Relaxed structures: Fm-3m MgO(100) on I-42m Cu2CdSiTe4(001)

4 cells of MgO(100) on 1 of Cu2CdSiTe4(001), with [01-1] along [100]; the film is strained by +3.4% and +3.4% in the plane and −1.6% along its normal. The learned potential PET-MAD placed the film on the substrate, for up to three pairs of terminations. DFT then relaxed up to 6 Å on each side of the interface, with the rest of the substrate held and the rest of the film rigid, and the same atoms of each slab alone.

The interface (4 Cd, 8 Cu, 36 Mg, 36 O, 4 Si and 16 Te atoms), relaxed in r2SCAN+rVV10:
104
Lattice="6.1193 0 0 0 6.1193 0 0 0 53.76" pbc="T T F"
Cu 3.054 0.032 6.667
Te 4.938 1.543 6.675
Te 1.202 4.6 6.671
Cd 3.054 3.055 8.211
Si 6.117 0.001 8.307
Te 1.423 1.406 9.88
Te 4.691 4.713 9.875
Cu 3.06 0 11.229
Cu 0 3.06 11.229
Te 4.465 1.655 12.585
Te 1.655 4.465 12.585
Cd 0 0 14.176
Si 3.06 3.06 14.176
Te 1.655 1.655 15.767
Te 4.465 4.465 15.767
Cu 3.06 0 17.123
Cu 0 3.06 17.123
Te 4.714 1.405 18.479
Te 1.405 4.714 18.479
Si 0 0 20.07
Cd 3.06 3.06 20.07
Te 1.405 1.405 21.661
Te 4.714 4.714 21.661
Cu 3.06 0 23.017
Cu 0 3.06 23.017
Te 4.467 1.657 24.359
Te 1.653 4.46 24.359
Cd 6.118 6.116 25.941
Si 3.058 3.057 25.95
Te 1.743 1.56 27.516
Te 4.377 4.549 27.517
Cu 6.116 3.05 28.539
Mg 1.56 1.498 30.629
O 6.111 3.047 30.553
Mg 4.543 4.596 30.629
O 6.112 6.107 30.61
Mg 4.538 1.48 30.651
O 3.052 3.047 30.655
Mg 1.566 4.614 30.651
O 3.051 6.107 30.668
O 1.51 1.524 32.695
O 4.593 1.523 32.698
Mg 3.052 3.047 32.697
Mg 6.111 3.047 32.694
O 1.51 4.571 32.698
O 4.593 4.57 32.695
Mg 3.052 6.107 32.711
Mg 6.111 6.106 32.685
Mg 1.518 1.519 34.759
Mg 4.586 1.518 34.761
O 3.052 3.047 34.758
O 6.111 3.047 34.76
Mg 1.518 4.575 34.761
Mg 4.586 4.575 34.759
O 3.052 6.106 34.757
O 6.111 6.106 34.758
O 1.522 1.517 36.821
O 4.582 1.517 36.821
Mg 3.052 3.047 36.821
Mg 6.111 3.047 36.821
O 1.522 4.577 36.821
O 4.582 4.577 36.821
Mg 3.052 6.106 36.821
Mg 6.111 6.106 36.821
Mg 1.522 1.517 38.881
Mg 4.582 1.517 38.881
O 3.052 3.047 38.881
O 6.111 3.047 38.881
Mg 1.522 4.577 38.881
Mg 4.582 4.577 38.881
O 3.052 6.106 38.881
O 6.111 6.106 38.881
O 1.522 1.517 40.94
O 4.582 1.517 40.94
Mg 3.052 3.047 40.94
Mg 6.111 3.047 40.94
O 1.522 4.577 40.94
O 4.582 4.577 40.94
Mg 3.052 6.106 40.94
Mg 6.111 6.106 40.94
Mg 1.518 1.517 43.003
Mg 4.578 1.517 43.003
O 3.05 3.046 42.989
O 6.11 3.046 42.989
Mg 1.518 4.577 43.003
Mg 4.578 4.577 43.003
O 3.05 6.106 42.989
O 6.11 6.106 42.989
O 1.519 1.516 45.047
O 4.579 1.516 45.047
O 1.519 4.576 45.047
O 4.579 4.576 45.047
Mg 3.051 3.048 45.065
Mg 6.111 3.048 45.065
Mg 3.051 6.108 45.065
Mg 6.111 6.108 45.065
Mg 1.52 1.517 47.116
Mg 4.58 1.517 47.116
O 3.05 3.046 47.14
O 6.11 3.046 47.14
Mg 1.52 4.577 47.116
Mg 4.58 4.577 47.116
O 3.05 6.106 47.14
O 6.11 6.106 47.14

The strained slab of Fm-3m MgO(100) alone (36 Mg and 36 O atoms), relaxed in r2SCAN+rVV10:
72
Lattice="6.1193 0 0 0 6.1193 0 0 0 30.24" pbc="T T F"
O 3.053 3.047 6.849
O 6.113 3.047 6.849
O 3.053 6.106 6.849
O 6.113 6.106 6.849
Mg 1.523 1.517 6.894
Mg 4.583 1.517 6.894
Mg 1.523 4.577 6.894
Mg 4.583 4.577 6.894
O 1.524 1.517 8.94
O 4.583 1.517 8.94
Mg 3.053 3.047 8.932
Mg 6.113 3.047 8.932
O 1.524 4.577 8.94
O 4.583 4.577 8.94
Mg 3.053 6.106 8.932
Mg 6.113 6.106 8.932
Mg 1.524 1.517 11
Mg 4.583 1.517 11
O 3.053 3.047 10.998
O 6.113 3.047 10.998
Mg 1.524 4.577 11
Mg 4.583 4.577 11
O 3.053 6.106 10.998
O 6.113 6.106 10.998
O 1.524 1.517 13.061
O 4.583 1.517 13.061
Mg 3.053 3.047 13.061
Mg 6.113 3.047 13.061
O 1.524 4.577 13.061
O 4.583 4.577 13.061
Mg 3.053 6.106 13.061
Mg 6.113 6.106 13.061
Mg 1.524 1.517 15.12
Mg 4.583 1.517 15.12
O 3.053 3.047 15.12
O 6.113 3.047 15.12
Mg 1.524 4.577 15.12
Mg 4.583 4.577 15.12
O 3.053 6.106 15.12
O 6.113 6.106 15.12
O 1.524 1.517 17.179
O 4.583 1.517 17.179
Mg 3.053 3.047 17.179
Mg 6.113 3.047 17.179
O 1.524 4.577 17.179
O 4.583 4.577 17.179
Mg 3.053 6.106 17.179
Mg 6.113 6.106 17.179
Mg 1.52 1.517 19.242
Mg 4.58 1.517 19.242
O 3.052 3.046 19.228
O 6.111 3.046 19.228
Mg 1.52 4.576 19.242
Mg 4.58 4.576 19.242
O 3.052 6.106 19.228
O 6.111 6.106 19.228
O 1.521 1.516 21.286
O 4.58 1.516 21.286
Mg 3.053 3.048 21.304
Mg 6.112 3.048 21.304
O 1.521 4.576 21.286
O 4.58 4.576 21.286
Mg 3.053 6.107 21.304
Mg 6.112 6.107 21.304
Mg 1.522 1.517 23.355
Mg 4.581 1.517 23.355
O 3.052 3.046 23.379
O 6.112 3.046 23.379
Mg 1.522 4.577 23.355
Mg 4.581 4.577 23.355
O 3.052 6.106 23.379
O 6.112 6.106 23.379
